Relaxed point defects in Be8Se3S5 (Cm)

Each is one defect in a periodic cell, named by the atoms that it adds and removes. Nearby atoms may have rearranged, and its site needn't be the most stable one. Unless it was free, the lattice is the bulk crystal's, which may come from another functional.

S in place of one Be atom (Be47S31Se18, charge -3, atomic moments summing to 0.6 μB), relaxed in r2SCAN:
96
Lattice="0.0002 0 -11.5762 -12.1621 0 0.0002 -6.0811 10.5342 0.0001" pbc="T T T"
Be -9.125 5.289 -11.565
Be -9.148 8.73 -11.569
Be -7.056 0.191 -11.455
Be -15.115 5.182 -11.54
Be -15.189 8.91 -11.544
S -9.063 0.553 -11.198
Se -12.122 0.018 -9.516
Se -6.157 0.049 -9.398
Be -9.875 0.117 -9.38
S -3.007 1.773 -9.426
Se -12.14 3.54 -9.416
Se -6.028 3.54 -9.395
S -15.158 5.231 -9.392
S -9.101 5.341 -9.39
Se -6.082 7.03 -9.426
Se -12.133 7.051 -9.399
S -15.182 8.651 -9.371
S -9.103 8.793 -9.413
S -9.035 1.962 -8.942
Be -4.006 0.021 -8.796
Be -1.038 1.771 -8.681
Be -3.953 3.513 -8.652
Be -16.144 6.972 -8.712
Be -7.124 8.813 -8.678
Be -10.062 3.625 -8.619
Be -13.214 5.281 -8.635
Be -7.151 5.286 -8.638
Be -10.04 7.061 -8.644
Be -13.256 8.797 -8.62
Be -7.112 1.824 -8.486
S -13.177 1.785 -6.556
S -7.102 8.792 -6.556
Se -4.025 0.02 -6.547
S -4.005 3.528 -6.509
S -13.187 5.299 -6.51
S -7.115 5.287 -6.512
Se -16.206 7.015 -6.505
S -10.109 7.055 -6.5
S -13.184 8.794 -6.511
S -10.113 0.008 -6.434
S -7.051 1.792 -6.394
Se -10.143 3.592 -6.4
Be -12.124 0.019 -5.91
Be -6.123 0.007 -5.818
Be -2.985 1.822 -5.764
Be -12.239 3.543 -5.816
Be -6.044 3.551 -5.831
Be -6.148 7.039 -5.849
Be -12.158 7.055 -5.847
Be -9.073 8.749 -5.768
Be -15.187 8.87 -5.766
Be -9.106 1.692 -5.707
Be -15.158 5.226 -5.739
Be -9.087 5.365 -5.697
Se -0.1 0.026 -3.721
S -15.163 8.76 -3.672
S -9.106 1.747 -3.577
S -3.046 1.79 -3.633
Se -12.179 3.525 -3.61
Se -6.044 3.582 -3.637
S -15.173 5.26 -3.615
S -9.096 5.309 -3.583
Se -12.15 7.03 -3.619
Se -6.083 7.056 -3.628
S -9.126 8.764 -3.641
Se -12.148 10.529 -3.634
Be -16.225 10.498 -3.028
Be -3.967 0.004 -2.888
Be -7.101 1.799 -2.863
Be -1.102 1.779 -2.853
Be -10.058 3.526 -2.86
Be -16.131 7.032 -2.919
Be -3.969 3.531 -2.835
Be -13.23 5.279 -2.823
Be -7.146 5.304 -2.814
Be -10.067 7.036 -2.834
Be -13.242 8.799 -2.843
Be -7.187 8.795 -2.849
S -16.689 9.956 -1.17
S -6.731 1.897 -0.915
S -13.182 1.783 -0.758
S -13.212 8.751 -0.759
Se -10.081 3.505 -0.708
S -3.935 3.53 -0.715
S -13.161 5.284 -0.718
S -7.107 5.279 -0.714
Se -4.023 6.911 -0.713
S -10.146 7.024 -0.715
S -7.235 8.686 -0.745
Se -10.08 10.521 -0.725
Be -6.233 10.468 -0.187
Be -12.132 3.533 -0.096
Be -5.992 3.546 -0.09
Be -12.161 7.049 -0.077
Be -6.137 7.005 -0.088
Be -2.989 1.766 -0.015

Se in place of one Be atom (Be47S30Se19, charge +2), loosely relaxed in r2SCAN:
96
Lattice="0.0002 0 -11.5762 -12.1621 0 0.0002 -6.0811 10.5342 0.0001" pbc="T T T"
Be -9.101 1.696 -11.563
Be -15.159 5.236 -11.559
Be -9.081 5.299 -11.56
Be -15.179 8.835 -11.565
S -2.881 2.109 -9.468
S -8.961 8.42 -9.468
Se -6.337 -0.001 -9.444
S -9.136 1.723 -9.416
Se -12.143 3.538 -9.44
Se -6.062 3.506 -9.415
S -9.097 5.215 -9.419
S -15.172 5.326 -9.417
Se -12.141 7.026 -9.415
Se -6.058 6.992 -9.438
S -15.207 8.812 -9.419
Se -6.107 10.531 -9.415
Se -3.98 0.004 -8.817
Be -10.055 3.487 -8.729
Be -16.134 7.042 -8.73
Be -10.091 -0.001 -8.63
Be -13.151 1.799 -8.609
Be -7.232 1.86 -8.58
Be -4.006 3.674 -8.608
Be -13.232 5.276 -8.629
Be -7.155 5.262 -8.63
Be -10.086 6.867 -8.608
Be -13.307 8.676 -8.579
Be -7.073 8.731 -8.611
S -10.128 -0.001 -6.509
S -7.134 1.776 -6.503
S -1.033 1.756 -6.518
Se -10.126 3.505 -6.521
S -4.044 3.539 -6.501
S -13.196 5.269 -6.524
S -7.117 5.264 -6.524
Se -16.207 7.029 -6.522
S -10.124 6.996 -6.501
S -13.214 8.758 -6.503
S -7.115 8.778 -6.519
Se -4.089 0.001 -6.372
Be -6.277 -0.001 -5.83
Be -12.228 3.524 -5.847
Be -6.089 3.535 -5.836
Be -12.169 6.998 -5.837
Be -6.147 7.008 -5.848
Be -18.238 10.532 -5.845
Be -9.121 1.698 -5.737
Be -2.967 1.908 -5.733
Be -15.161 5.236 -5.741
Be -9.082 5.297 -5.741
Be -9.047 8.623 -5.732
Be -15.202 8.832 -5.738
Se -12.153 -0.001 -3.628
Se -6.081 0 -3.623
S -9.114 1.734 -3.62
S -3.032 1.771 -3.615
Se -12.171 3.514 -3.641
Se -6.078 3.518 -3.622
S -15.189 5.256 -3.624
S -9.109 5.278 -3.624
Se -12.159 7.016 -3.623
Se -6.09 7.018 -3.642
S -15.194 8.798 -3.62
S -9.113 8.763 -3.616
Be -10.064 3.509 -2.966
Be -16.146 7.025 -2.965
Be -10.067 0 -2.857
Be -3.971 0.001 -2.933
Be -7.168 1.774 -2.862
Be -1.06 1.76 -2.866
Be -3.994 3.536 -2.871
Be -13.242 5.263 -2.851
Be -7.162 5.274 -2.851
Be -10.075 7 -2.871
Be -13.248 8.763 -2.862
Be -7.14 8.776 -2.866
S -13.176 1.76 -0.753
S -7.094 8.773 -0.754
S -10.12 -0.001 -0.724
S -7.115 1.764 -0.742
Se -10.112 3.505 -0.749
S -4.039 3.539 -0.741
S -13.189 5.27 -0.737
S -7.11 5.264 -0.737
Se -16.193 7.03 -0.749
S -10.12 6.997 -0.743
S -13.194 8.771 -0.742
Se -10.096 10.533 -0.648
Be -6.17 0 -0.16
Be -12.215 3.519 -0.09
Be -6.078 3.521 -0.088
Be -12.157 7.012 -0.088
Be -6.133 7.012 -0.088
Be -6.08 10.532 -0.086
Be -2.97 1.887 -0.037
Be -9.048 8.643 -0.032

Be in place of one S atom (Be49S29Se18, charge +4), loosely relaxed in r2SCAN:
96
Lattice="0.0002 0 -11.5762 -12.1621 0 0.0002 -6.0811 10.5342 0.0001" pbc="T T T"
Be -3.019 1.817 -11.575
Be -15.175 5.237 -11.555
Be -9.127 5.329 -11.554
Be -9.1 8.697 -11.551
Be -15.212 8.826 -11.554
S -9.176 1.736 -9.461
Se -12.19 10.507 -9.455
S -3.046 1.778 -9.448
Se -12.194 3.513 -9.446
Se -6.09 3.538 -9.439
S -9.14 5.29 -9.43
S -3.047 5.26 -9.435
Se -12.174 7.017 -9.435
Se -6.113 7.035 -9.448
S -15.225 8.789 -9.431
S -9.139 8.762 -9.429
Se -6.101 10.532 -9.435
Be -7.195 1.761 -9.267
Be -3.987 0.009 -8.843
Be -10.094 3.532 -8.803
Be -16.175 7.02 -8.775
Be -1.085 1.759 -8.689
Be -3.978 3.522 -8.74
Be -13.257 5.267 -8.675
Be -7.198 5.305 -8.71
Be -10.096 7.028 -8.673
Be -13.284 8.747 -8.708
Be -7.186 8.785 -8.675
Be -16.185 10.509 -8.699
Se -4.05 0.034 -6.579
S -1.028 1.753 -6.557
Se -10.088 3.512 -6.563
S -4.006 3.536 -6.568
S -13.189 5.255 -6.553
S -7.153 5.323 -6.574
S -13.248 8.715 -6.571
S -7.146 8.796 -6.552
S -10.137 7.021 -6.527
Se -4.061 7.022 -6.543
S -16.222 10.502 -6.543
Be -12.241 3.514 -5.89
Be -12.17 6.965 -5.887
Be -6.17 7.08 -5.884
Be -6.13 10.513 -5.888
Be -2.958 1.834 -5.845
Be -5.804 4.064 -5.826
Be -15.124 5.259 -5.779
Be -9.083 8.687 -5.778
Be -12.007 10.029 -5.797
Be -9.116 5.34 -5.744
Be -15.209 8.811 -5.746
Be -9.612 1.673 -5.624
Be -4.998 1.734 -4.068
S -3.061 1.776 -3.667
Se -12.207 3.519 -3.668
Se -6.09 3.522 -3.717
Se -6.111 7.022 -3.662
S -9.118 8.725 -3.652
Se -12.2 10.515 -3.69
Se -6.112 10.515 -3.65
S -9.205 1.732 -3.63
S -15.194 5.281 -3.65
S -9.144 5.279 -3.635
Se -12.172 7.018 -3.648
S -15.224 8.798 -3.633
Be -7.315 1.757 -2.861
Be -10.122 3.546 -2.937
Be -16.179 7.026 -2.947
Be -9.99 10.408 -2.89
Be -13.077 1.753 -2.783
Be -3.923 3.635 -2.797
Be -13.253 5.268 -2.839
Be -7.292 5.448 -2.777
Be -10.102 7.018 -2.841
Be -13.379 8.582 -2.768
Be -7.178 8.771 -2.836
Be -16.207 10.493 -2.831
S -7.143 1.76 -0.793
Se -10.151 3.524 -0.753
S -13.214 5.27 -0.75
Se -4.065 7.022 -0.753
S -1.045 1.754 -0.74
S -4.051 3.524 -0.741
S -7.142 5.277 -0.744
S -10.142 7.023 -0.737
S -13.226 8.761 -0.739
S -7.139 8.779 -0.748
S -16.234 10.52 -0.739
Se -10.134 10.529 -0.746
Be -12.255 3.523 -0.076
Be -6.093 3.54 -0.126
Be -12.172 7.001 -0.079
Be -6.164 7.04 -0.078
Be -12.25 10.51 -0.127
Be -6.109 10.517 -0.078
Be -9.168 1.696 -0.032

Be in place of one S atom (Be49S29Se18, charge -2), loosely relaxed in r2SCAN:
96
Lattice="0.0002 0 -11.5762 -12.1621 0 0.0002 -6.0811 10.5342 0.0001" pbc="T T T"
Be -9.125 1.67 -11.562
Be -2.99 1.809 -11.541
Be -2.994 5.187 -11.539
Be -9.077 5.309 -11.535
Be -9.074 8.743 -11.54
Be -15.163 8.846 -11.535
Be -9.705 1.69 -9.621
Se -6.151 0.045 -9.417
Se -11.97 0.055 -9.403
S -2.991 1.77 -9.417
Se -12.03 3.498 -9.407
Se -6.116 3.487 -9.411
S -15.148 5.198 -9.413
S -9.064 5.359 -9.406
Se -12.107 7.014 -9.413
Se -6.051 7.05 -9.425
S -15.148 8.698 -9.41
S -9.071 8.822 -9.415
Be -4.043 0.029 -8.785
Be -16.1 6.977 -8.763
Be -13.169 1.768 -8.663
Be -9.767 3.509 -8.65
Be -4.032 3.492 -8.689
Be -13.175 5.234 -8.654
Be -7.112 5.268 -8.679
Be -10.011 7.061 -8.663
Be -13.198 8.786 -8.679
Be -7.085 8.836 -8.656
Be -8.16 1.703 -8.504
Be -15.805 10.5 -8.51
Se -4.063 0.014 -6.537
S -7.215 1.755 -6.529
S -1.021 1.752 -6.532
S -4.055 3.497 -6.524
S -13.196 5.27 -6.527
S -7.112 5.276 -6.533
Se -16.195 6.999 -6.529
S -10.109 7.042 -6.514
S -13.193 8.765 -6.531
S -7.112 8.784 -6.531
Se -10.127 3.553 -6.443
S -16.202 10.479 -6.41
Be -6.2 0.022 -5.888
Be -12.231 3.523 -5.852
Be -6.13 3.486 -5.896
Be -12.156 7.028 -5.867
Be -6.145 7.016 -5.866
Be -6.077 10.517 -5.853
Be -3.007 1.81 -5.778
Be -3.017 5.187 -5.768
Be -9.097 8.742 -5.77
Be -9.126 1.695 -5.69
Be -9.083 5.343 -5.739
Be -15.162 8.802 -5.732
Se -6.103 0.004 -3.65
Se -0.015 0 -3.626
S -9.131 1.737 -3.587
S -3.03 1.771 -3.628
Se -12.19 3.509 -3.636
Se -6.086 3.508 -3.639
S -3.028 5.237 -3.623
S -9.096 5.311 -3.619
Se -12.148 7.016 -3.621
Se -6.085 7.03 -3.637
S -15.174 8.76 -3.619
S -9.111 8.772 -3.625
Be -3.997 0.007 -2.956
Be -10.074 3.542 -2.964
Be -3.998 3.503 -2.856
Be -16.137 7.01 -2.948
Be -16.159 10.496 -2.874
Be -7.17 1.757 -2.824
Be -1.08 1.759 -2.829
Be -13.238 5.261 -2.836
Be -7.151 5.272 -2.84
Be -10.055 7.031 -2.847
Be -13.23 8.78 -2.839
Be -7.159 8.785 -2.837
Se -10.105 3.536 -0.792
S -16.194 10.488 -0.806
Se -4.042 0.008 -0.738
S -13.169 1.755 -0.719
S -7.126 1.759 -0.742
S -4.033 3.502 -0.726
S -13.178 5.267 -0.722
S -7.099 5.273 -0.735
Se -16.181 7.006 -0.734
S -10.098 7.035 -0.719
S -13.181 8.775 -0.733
S -7.097 8.787 -0.723
Be -12.089 0.004 -0.064
Be -12.169 3.512 -0.051
Be -12.144 7.03 -0.065
Be -6.132 7.02 -0.063
Be -6.17 0.02 -0.019
Be -6.096 3.498 -0.022

Be in place of one S atom (Be49S29Se18, charge -4), loosely relaxed in r2SCAN:
96
Lattice="0.0002 0 -11.5762 -12.1621 0 0.0002 -6.0811 10.5342 0.0001" pbc="T T T"
Be -9.128 1.652 -11.491
Be -2.997 1.812 -11.51
Be -3.022 5.223 -11.512
Be -9.103 5.311 -11.515
Be -9.078 8.72 -11.508
Be -15.211 8.882 -11.487
Se -6.109 0.001 -9.386
S -9.111 1.759 -9.395
S -3.041 1.772 -9.378
Se -12.174 3.504 -9.389
Se -6.08 3.514 -9.384
S -3.03 5.246 -9.381
S -9.112 5.291 -9.382
Se -12.164 7.022 -9.383
Se -6.094 7.03 -9.388
S -15.195 8.779 -9.39
S -9.124 8.762 -9.377
Se -6.088 10.533 -9.384
Be -4.004 0.001 -8.703
Be -10.048 3.488 -8.688
Be -16.131 7.05 -8.685
Be -1.07 1.726 -8.576
Be -7.205 1.759 -8.576
Be -3.99 3.514 -8.612
Be -13.238 5.258 -8.602
Be -7.156 5.281 -8.602
Be -10.074 7.024 -8.612
Be -13.289 8.781 -8.574
Be -7.153 8.809 -8.575
Be -10.06 0.007 -8.484
S -7.078 1.799 -6.493
S -1.057 1.759 -6.489
Se -10.1 3.529 -6.496
S -4.028 3.506 -6.49
S -13.187 5.261 -6.495
S -7.103 5.272 -6.494
Se -16.184 6.999 -6.492
S -10.114 7.022 -6.49
S -13.166 8.74 -6.491
S -7.145 8.766 -6.487
Be -16.166 10.531 -6.494
Se -10.132 10.531 -6.489
Be -12.209 3.475 -5.85
Be -6.069 3.506 -5.851
Be -6.21 0 -5.843
Be -3.016 5.209 -5.752
Be -9.097 5.315 -5.754
Be -12.153 7.03 -5.85
Be -6.13 7.054 -5.849
Be -18.068 10.531 -5.792
Be -9.117 1.598 -5.71
Be -2.991 1.812 -5.746
Be -9.078 8.713 -5.746
Be -15.204 8.928 -5.699
Be -16.188 10.532 -4.635
Se -6.124 0.001 -3.61
S -9.074 1.838 -3.581
S -3.055 1.776 -3.593
Se -12.171 3.499 -3.615
Se -6.063 3.526 -3.596
S -3.029 5.225 -3.599
S -9.11 5.309 -3.598
Se -12.148 7.01 -3.595
Se -6.092 7.035 -3.612
S -15.16 8.699 -3.574
S -9.14 8.756 -3.593
Se -6.155 10.533 -3.536
Be -4.014 0 -2.948
Be -10.034 3.501 -2.941
Be -16.12 7.034 -2.938
Be -1.087 1.728 -2.821
Be -7.208 1.776 -2.824
Be -3.99 3.511 -2.843
Be -13.237 5.252 -2.844
Be -7.156 5.286 -2.842
Be -10.074 7.025 -2.843
Be -13.291 8.765 -2.822
Be -7.171 8.807 -2.819
Se -4.042 0 -0.708
S -7.113 1.76 -0.698
S -1.044 1.769 -0.693
Se -10.131 3.52 -0.706
S -4.041 3.511 -0.691
S -13.204 5.274 -0.708
S -7.123 5.26 -0.708
S -10.123 7.025 -0.692
Se -4.052 7.015 -0.703
S -13.196 8.778 -0.697
S -7.126 8.766 -0.692
S -10.122 0 -0.624
Be -6.165 0.001 -0.03
Be -12.235 3.511 -0.031
Be -6.094 3.496 -0.041
Be -12.177 7.039 -0.041
Be -6.156 7.022 -0.03
Be -18.184 10.533 -0.016

Be in place of one S atom (Be49S29Se18, charge +1, atomic moments summing to 0.5 μB), loosely relaxed in r2SCAN:
96
Lattice="0.0002 0 -11.5762 -12.1621 0 0.0002 -6.0811 10.5342 0.0001" pbc="T T T"
Be -9.087 8.726 -11.557
Be -2.996 1.815 -11.544
Be -15.151 5.22 -11.543
Be -9.089 5.332 -11.544
S -9.145 1.719 -9.429
S -3.034 1.767 -9.414
Se -12.167 3.502 -9.439
Se -6.075 3.521 -9.371
S -3.031 5.239 -9.413
S -9.117 5.281 -9.414
Se -12.162 7.011 -9.437
Se -6.103 7.019 -9.426
S -15.206 8.773 -9.445
S -9.126 8.765 -9.423
Se -12.177 10.498 -9.423
Se -6.087 10.526 -9.443
Be -7.175 1.741 -9.002
Be -10.069 3.521 -8.752
Be -16.158 7.004 -8.756
Be -3.975 0.004 -8.742
Be -1.077 1.75 -8.653
Be -13.237 5.255 -8.651
Be -10.078 7.023 -8.658
Be -13.274 8.736 -8.664
Be -7.176 8.78 -8.653
Be -16.175 10.483 -8.682
Be -3.966 3.503 -8.628
Be -7.18 5.284 -8.619
S -13.242 8.701 -6.558
S -16.246 10.447 -6.56
Se -4.147 0.027 -6.535
S -1.046 1.738 -6.539
Se -10.042 3.43 -6.542
S -4.032 3.512 -6.497
S -13.171 5.232 -6.537
S -7.112 5.266 -6.507
S -10.124 7.001 -6.527
Se -4.058 6.985 -6.537
S -7.156 8.786 -6.538
Be -12.418 10.478 -5.963
Be -9.074 1.506 -5.888
Be -12.195 3.473 -5.882
Be -12.155 6.984 -5.88
Be -6.172 7.036 -5.866
Be -6.12 10.519 -5.884
Be -3.028 1.806 -5.767
Be -6.019 3.614 -5.779
Be -15.149 5.195 -5.761
Be -9.08 5.302 -5.766
Be -9.141 8.733 -5.778
Be -15.2 8.779 -5.786
Be -7.106 1.764 -5.067
Se -6.093 0.072 -3.683
S -9.016 1.775 -3.693
Se -12.138 3.524 -3.66
S -15.193 8.793 -3.652
Se -12.13 0.026 -3.648
S -3.008 1.798 -3.629
S -15.169 5.261 -3.627
S -9.1 5.316 -3.631
Se -6.091 7.048 -3.644
Se -12.149 7.058 -3.644
S -9.114 8.793 -3.642
Se -6.036 3.584 -3.537
Be -3.937 0.042 -2.974
Be -10.039 3.563 -2.985
Be -16.145 7.021 -2.962
Be -1.05 1.778 -2.861
Be -13.216 5.286 -2.862
Be -10.066 7.056 -2.866
Be -13.267 8.793 -2.879
Be -7.151 8.808 -2.864
Be -16.122 10.518 -2.894
Be -3.92 3.534 -2.822
Be -7.174 5.337 -2.814
Be -7.12 1.814 -2.729
S -10.109 0.004 -0.763
Se -4.039 0.011 -0.753
Se -10.106 3.516 -0.762
S -13.191 8.786 -0.766
S -7.114 8.792 -0.751
S -7.102 1.769 -0.687
S -1.027 1.762 -0.749
S -4.021 3.52 -0.701
S -13.182 5.272 -0.75
S -7.112 5.284 -0.711
Se -16.198 7.023 -0.747
S -10.113 7.03 -0.736
Be -0.002 0.005 -0.099
Be -12.222 3.513 -0.085
Be -6.06 3.546 -0.057
Be -12.154 7.02 -0.094
Be -6.146 7.044 -0.067
Be -12.219 10.515 -0.086
Be -9.113 1.697 0
Be -15.169 8.832 0.001

Be in place of one S atom (Be49S29Se18, charge +3, atomic moments summing to 0.4 μB), relaxed in r2SCAN:
96
Lattice="0.0002 0 -11.5762 -12.1621 0 0.0002 -6.0811 10.5342 0.0001" pbc="T T T"
Be -3.023 1.817 -11.574
Be -15.178 5.228 -11.555
Be -9.123 5.33 -11.551
Be -9.102 8.706 -11.554
Be -15.208 8.827 -11.553
S -9.165 1.738 -9.448
S -3.036 1.777 -9.444
Se -12.19 3.516 -9.445
Se -6.079 3.537 -9.425
S -9.132 5.291 -9.423
S -3.042 5.256 -9.43
Se -12.176 7.029 -9.421
Se -6.112 7.024 -9.435
S -15.217 8.79 -9.426
S -9.131 8.764 -9.426
Se -12.178 10.511 -9.441
Se -6.095 10.53 -9.435
Be -7.183 1.762 -9.207
Be -3.974 0.012 -8.818
Be -10.089 3.533 -8.792
Be -16.168 7.019 -8.765
Be -1.076 1.758 -8.683
Be -3.967 3.515 -8.713
Be -13.253 5.273 -8.663
Be -7.194 5.291 -8.669
Be -10.09 7.03 -8.663
Be -13.281 8.764 -8.67
Be -7.179 8.779 -8.663
Be -16.178 10.511 -8.69
Se -4.007 -0.001 -6.563
S -13.161 1.755 -6.558
Se -10.087 3.507 -6.555
S -3.978 3.539 -6.552
S -7.118 5.248 -6.541
S -13.179 5.283 -6.544
Se -16.202 7.025 -6.539
S -10.118 7.017 -6.523
S -13.215 8.796 -6.542
S -7.119 8.765 -6.543
S -16.214 10.509 -6.536
Be -2.933 1.826 -5.866
Be -12.235 3.53 -5.883
Be -12.154 7.017 -5.875
Be -6.148 7.028 -5.873
Be -6.118 10.502 -5.882
Be -5.898 3.761 -5.835
Be -15.125 5.257 -5.764
Be -9.067 8.679 -5.761
Be -12.095 10.317 -5.822
Be -9.093 5.329 -5.747
Be -15.187 8.82 -5.749
Be -9.559 1.674 -5.615
Be -5.181 1.729 -4.613
S -3.172 1.776 -3.714
Se -12.215 3.515 -3.664
Se -6.116 7.019 -3.652
S -9.17 1.732 -3.618
Se -6.096 3.539 -3.637
S -9.153 5.282 -3.631
S -3.042 5.265 -3.639
Se -12.178 7.023 -3.64
S -9.128 8.744 -3.639
S -15.234 8.793 -3.631
Se -12.204 10.504 -3.634
Se -6.121 10.524 -3.647
Be -10.118 3.535 -2.944
Be -16.181 7.016 -2.95
Be -10.043 10.46 -2.922
Be -13.163 1.755 -2.833
Be -7.244 1.76 -2.839
Be -3.969 3.587 -2.821
Be -13.262 5.272 -2.844
Be -7.275 5.399 -2.801
Be -10.103 7.028 -2.846
Be -13.36 8.637 -2.797
Be -7.186 8.77 -2.842
Be -16.203 10.505 -2.84
S -7.139 1.76 -0.758
S -1.057 1.755 -0.763
Se -10.151 3.522 -0.751
Se -4.054 0 -0.748
S -4.052 3.52 -0.738
S -13.213 5.272 -0.748
S -7.142 5.274 -0.74
S -10.143 7.025 -0.733
Se -4.066 7.021 -0.748
S -13.225 8.767 -0.738
S -7.137 8.778 -0.746
S -16.233 10.524 -0.739
Be -12.259 3.52 -0.084
Be -6.09 3.536 -0.114
Be -12.175 7.01 -0.074
Be -6.166 7.034 -0.072
Be -12.245 10.514 -0.114
Be -6.112 10.523 -0.087
Be -9.157 1.696 -0.025

Be in place of one S atom (Be49S29Se18, charge -1, atomic moments summing to 0.5 μB), loosely relaxed in r2SCAN:
96
Lattice="0.0002 0 -11.5762 -12.1621 0 0.0002 -6.0811 10.5342 0.0001" pbc="T T T"
Be -9.125 1.792 -11.565
Be -9.086 5.348 -11.559
Be -3.003 1.821 -11.54
Be -3.019 5.207 -11.539
Be -9.071 8.76 -11.539
Be -15.162 8.853 -11.531
Be -9.583 1.601 -9.517
Se -11.895 0.119 -9.396
S -3.008 1.761 -9.411
Se -6.185 3.432 -9.397
Se -12.177 3.558 -9.432
S -3.058 5.203 -9.411
S -9.092 5.339 -9.433
Se -12.112 7.005 -9.417
Se -6.076 7.037 -9.421
S -15.142 8.671 -9.396
S -9.055 8.828 -9.408
Se -12.22 10.532 -9.415
Be -4.009 0.025 -8.752
Be -10.017 3.56 -8.831
Be -13.186 1.778 -8.651
Be -4.061 3.468 -8.67
Be -7.148 5.25 -8.665
Be -16.138 6.967 -8.741
Be -10.016 7.053 -8.659
Be -13.198 8.734 -8.651
Be -7.698 1.429 -8.583
Be -13.256 5.27 -8.647
Be -7.06 8.845 -8.647
Be -15.717 10.418 -8.419
Se -10.114 3.513 -6.553
Se -4.051 0.002 -6.523
S -7.167 1.724 -6.511
S -1.02 1.747 -6.529
S -4.05 3.492 -6.521
S -13.199 5.266 -6.528
S -7.111 5.262 -6.534
Se -16.199 6.998 -6.514
S -10.104 7.028 -6.521
S -13.187 8.755 -6.515
S -7.097 8.787 -6.532
S -16.182 10.471 -6.39
Be -12.213 3.513 -5.879
Be -6.106 3.484 -5.888
Be -12.151 7.015 -5.865
Be -6.148 7.012 -5.859
Be -12.254 10.531 -5.852
Be -3.004 1.808 -5.766
Be -3.015 5.186 -5.76
Be -9.088 5.313 -5.774
Be -9.084 8.729 -5.768
Be -6.075 10.52 -5.842
Be -9.104 1.693 -5.722
Be -15.152 8.788 -5.703
Se -12.186 3.518 -3.656
Se -12.163 0.009 -3.613
Se -6.098 0.004 -3.629
S -9.126 1.755 -3.606
S -3.031 1.776 -3.624
Se -6.085 3.512 -3.638
S -3.038 5.243 -3.622
S -9.104 5.304 -3.642
Se -12.149 7.023 -3.625
Se -6.092 7.031 -3.633
S -15.178 8.773 -3.594
S -9.104 8.775 -3.626
Be -3.989 0.009 -2.954
Be -10.079 3.548 -2.98
Be -4.001 3.509 -2.852
Be -13.245 5.27 -2.853
Be -7.159 5.273 -2.851
Be -16.146 7.016 -2.944
Be -10.056 7.036 -2.863
Be -16.144 10.53 -2.856
Be -7.173 1.767 -2.835
Be -1.078 1.769 -2.84
Be -13.231 8.779 -2.833
Be -7.154 8.793 -2.834
S -10.092 0.01 -0.756
Se -10.139 3.578 -0.795
Se -4.051 0.02 -0.732
S -7.135 1.778 -0.737
S -1.021 1.771 -0.725
S -4.05 3.514 -0.717
S -13.205 5.29 -0.738
S -7.108 5.284 -0.737
Se -16.198 7.031 -0.729
S -10.102 7.061 -0.729
S -13.188 8.785 -0.727
S -7.091 8.813 -0.715
Be -12.088 0.036 -0.061
Be -12.223 3.542 -0.071
Be -12.149 7.036 -0.072
Be -6.144 7.036 -0.063
Be -6.179 0.025 -0.047
Be -6.108 3.508 -0.028

Be in place of one S atom (Be49S29Se18, charge -3, atomic moments summing to 0.5 μB), relaxed in r2SCAN:
96
Lattice="0.0002 0 -11.5762 -12.1621 0 0.0002 -6.0811 10.5342 0.0001" pbc="T T T"
Be -9.132 1.64 -11.493
Be -3.004 1.817 -11.507
Be -3.025 5.228 -11.514
Be -9.105 5.303 -11.517
Be -9.083 8.715 -11.505
Be -15.214 8.89 -11.493
Se -6.097 0 -9.402
Se -0.008 0 -9.384
S -9.109 1.744 -9.389
S -3.039 1.777 -9.375
Se -12.173 3.507 -9.39
Se -6.078 3.513 -9.391
S -9.113 5.279 -9.381
S -3.033 5.254 -9.379
Se -12.158 7.021 -9.39
Se -6.093 7.028 -9.389
S -15.19 8.788 -9.389
S -9.12 8.757 -9.374
Be -3.994 0.001 -8.711
Be -10.05 3.478 -8.694
Be -16.131 7.059 -8.691
Be -1.069 1.731 -8.582
Be -7.189 1.754 -8.602
Be -3.991 3.521 -8.616
Be -13.238 5.262 -8.607
Be -7.156 5.277 -8.608
Be -10.07 7.015 -8.615
Be -13.271 8.783 -8.6
Be -7.151 8.808 -8.58
Be -10.063 0.001 -8.494
Se -4.021 0.001 -6.491
S -7.04 1.781 -6.509
S -1.062 1.764 -6.48
Se -10.086 3.464 -6.493
S -4.034 3.536 -6.487
S -13.179 5.263 -6.496
S -7.097 5.273 -6.495
S -10.108 6.997 -6.486
Se -16.167 7.073 -6.49
S -13.118 8.753 -6.507
S -7.142 8.776 -6.478
Be -16.254 10.528 -6.471
Be -12.109 0.011 -5.764
Be -6.145 -0.001 -5.849
Be -12.206 3.476 -5.848
Be -6.064 3.518 -5.844
Be -12.142 7.016 -5.843
Be -6.124 7.06 -5.847
Be -9.001 1.531 -5.717
Be -2.998 1.833 -5.737
Be -15.173 5.248 -5.747
Be -9.091 5.285 -5.749
Be -9.076 8.702 -5.736
Be -15.072 9.004 -5.708
Be -10.13 0.004 -4.501
S -9.097 1.794 -3.611
S -3.063 1.787 -3.591
Se -12.186 3.503 -3.615
Se -6.084 3.513 -3.594
S -3.04 5.242 -3.598
S -9.121 5.289 -3.599
Se -12.163 7.019 -3.594
Se -6.106 7.03 -3.613
S -15.176 8.734 -3.605
S -9.146 8.745 -3.59
Se -12.189 10.533 -3.618
Se -6.185 10.533 -3.52
Be -4.002 0 -2.939
Be -10.063 3.489 -2.95
Be -16.143 7.043 -2.947
Be -7.21 1.745 -2.828
Be -1.104 1.747 -2.805
Be -4.004 3.518 -2.837
Be -13.247 5.259 -2.837
Be -7.167 5.277 -2.837
Be -10.084 7.015 -2.836
Be -13.29 8.789 -2.826
Be -7.188 8.788 -2.805
Se -4.038 0 -0.708
S -7.121 1.754 -0.707
S -1.05 1.771 -0.688
Se -10.131 3.507 -0.713
S -4.046 3.516 -0.692
S -13.207 5.274 -0.708
S -7.126 5.26 -0.709
Se -16.212 7.026 -0.711
S -10.126 7.018 -0.691
S -13.201 8.779 -0.706
S -7.13 8.763 -0.688
S -10.131 -0.001 -0.633
Be -12.112 -0.001 -0.018
Be -12.237 3.512 -0.034
Be -6.097 3.496 -0.049
Be -12.177 7.036 -0.048
Be -6.155 7.021 -0.032
Be -12.242 10.533 -0.045
